Relaxed structures: TaCo2B4

In TaCo2B4, every Co atom was replaced by Ni or Rh. Each began in the structure of TaCo2B4, and the atoms and the lattice relaxed within its symmetry.

TaCo2B4 (Immm), relaxed in BLYP (VASP):
{"group": "Immm", "cell": {"a": 3.064, "b": 3.211, "c": 12.525}, "sites": [["B", "4i", 0, 0, 0.4239], ["B", "4j", 0, 0.5, 0.1503], ["Co", "4j", 0, 0.5, 0.3131], ["Ta", "2a", 0, 0, 0]]}

TaCo2B4 (Immm), relaxed in r2SCAN-L (VASP):
{"group": "Immm", "cell": {"a": 3.031, "b": 3.138, "c": 12.407}, "sites": [["B", "4i", 0, 0, 0.4246], ["B", "4j", 0, 0.5, 0.1517], ["Co", "4j", 0, 0.5, 0.3134], ["Ta", "2a", 0, 0, 0]]}

TaCo2B4 (Immm), relaxed in HSE06 (our DFT code):
{"group": "Immm", "cell": {"a": 3.018, "b": 3.101, "c": 12.334}, "sites": [["B", "4i", 0, 0, 0.4245], ["B", "4j", 0, 0.5, 0.1525], ["Co", "4j", 0, 0.5, 0.3124], ["Ta", "2a", 0, 0, 0]]}

TaCo2B4 (Immm), relaxed in HSE12 (our DFT code):
{"group": "Immm", "cell": {"a": 3.013, "b": 3.093, "c": 12.315}, "sites": [["B", "4i", 0, 0, 0.4244], ["B", "4j", 0, 0.5, 0.1527], ["Co", "4j", 0, 0.5, 0.3122], ["Ta", "2a", 0, 0, 0]]}

TaCo2B4 (Immm), relaxed in AM05 (SIESTA):
{"group": "Immm", "cell": {"a": 3.026, "b": 3.091, "c": 12.385}, "sites": [["B", "4i", 0, 0, 0.4253], ["B", "4j", 0, 0.5, 0.1522], ["Co", "4j", 0, 0.5, 0.314], ["Ta", "2a", 0, 0, 0]]}

TaNi2B4 (Immm), relaxed in PBEsol (our DFT code):
{"group": "Immm", "cell": {"a": 3.024, "b": 3.162, "c": 12.429}, "sites": [["B", "4i", 0, 0, 0.4263], ["B", "4j", 0, 0.5, 0.1464], ["Ni", "4j", 0, 0.5, 0.3121], ["Ta", "2a", 0, 0, 0]]}

TaNi2B4 (Immm), relaxed in HSE12 (our DFT code):
{"group": "Immm", "cell": {"a": 3.011, "b": 3.168, "c": 12.471}, "sites": [["B", "4i", 0, 0, 0.4265], ["B", "4j", 0, 0.5, 0.1466], ["Ni", "4j", 0, 0.5, 0.3132], ["Ta", "2a", 0, 0, 0]]}

TaRh2B4 (Immm), relaxed in PBEsol (our DFT code):
{"group": "Immm", "cell": {"a": 3.122, "b": 3.257, "c": 12.878}, "sites": [["B", "4i", 0, 0, 0.4299], ["B", "4j", 0, 0.5, 0.1458], ["Rh", "4j", 0, 0.5, 0.3159], ["Ta", "2a", 0, 0, 0]]}

TaRh2B4 (Immm), relaxed in BLYP (VASP):
{"group": "Immm", "cell": {"a": 3.166, "b": 3.377, "c": 13.063}, "sites": [["B", "4i", 0, 0, 0.4299], ["B", "4j", 0, 0.5, 0.1434], ["Rh", "4j", 0, 0.5, 0.3158], ["Ta", "2a", 0, 0, 0]]}

TaRh2B4 (Immm), relaxed in r2SCAN-L (VASP):
{"group": "Immm", "cell": {"a": 3.13, "b": 3.303, "c": 12.958}, "sites": [["B", "4i", 0, 0, 0.4302], ["B", "4j", 0, 0.5, 0.1446], ["Rh", "4j", 0, 0.5, 0.3158], ["Ta", "2a", 0, 0, 0]]}

TaRh2B4 (Immm), relaxed in HSE06 (our DFT code):
{"group": "Immm", "cell": {"a": 3.125, "b": 3.255, "c": 12.876}, "sites": [["B", "4i", 0, 0, 0.4298], ["B", "4j", 0, 0.5, 0.1463], ["Rh", "4j", 0, 0.5, 0.3156], ["Ta", "2a", 0, 0, 0]]}

TaRh2B4 (Immm), relaxed in HSE12 (our DFT code):
{"group": "Immm", "cell": {"a": 3.121, "b": 3.248, "c": 12.865}, "sites": [["B", "4i", 0, 0, 0.4298], ["B", "4j", 0, 0.5, 0.1464], ["Rh", "4j", 0, 0.5, 0.3154], ["Ta", "2a", 0, 0, 0]]}

TaRh2B4 (Immm), relaxed in AM05 (SIESTA):
{"group": "Immm", "cell": {"a": 3.125, "b": 3.242, "c": 12.908}, "sites": [["B", "4i", 0, 0, 0.4303], ["B", "4j", 0, 0.5, 0.146], ["Rh", "4j", 0, 0.5, 0.3161], ["Ta", "2a", 0, 0, 0]]}

TaRh2B4 (Immm), held on the lattice of TaCo2B4, relaxed in r2SCAN (our DFT code):
{"group": "Immm", "cell": {"a": 3.027, "b": 3.119, "c": 12.373}, "sites": [["B", "4i", 0, 0, 0.4303], ["B", "4j", 0, 0.5, 0.1452], ["Rh", "4j", 0, 0.5, 0.315], ["Ta", "2a", 0, 0, 0]]}

TaRh2B4 (Immm), held on the lattice of TaCo2B4, relaxed in PBEsol (our DFT code):
{"group": "Immm", "cell": {"a": 3.021, "b": 3.105, "c": 12.357}, "sites": [["B", "4i", 0, 0, 0.4303], ["B", "4j", 0, 0.5, 0.1454], ["Rh", "4j", 0, 0.5, 0.315], ["Ta", "2a", 0, 0, 0]]}

TaRh2B4 (Immm), held on the lattice of TaCo2B4, relaxed in HSE12 (our DFT code):
{"group": "Immm", "cell": {"a": 3.013, "b": 3.093, "c": 12.316}, "sites": [["B", "4i", 0, 0, 0.4302], ["B", "4j", 0, 0.5, 0.1459], ["Rh", "4j", 0, 0.5, 0.3147], ["Ta", "2a", 0, 0, 0]]}
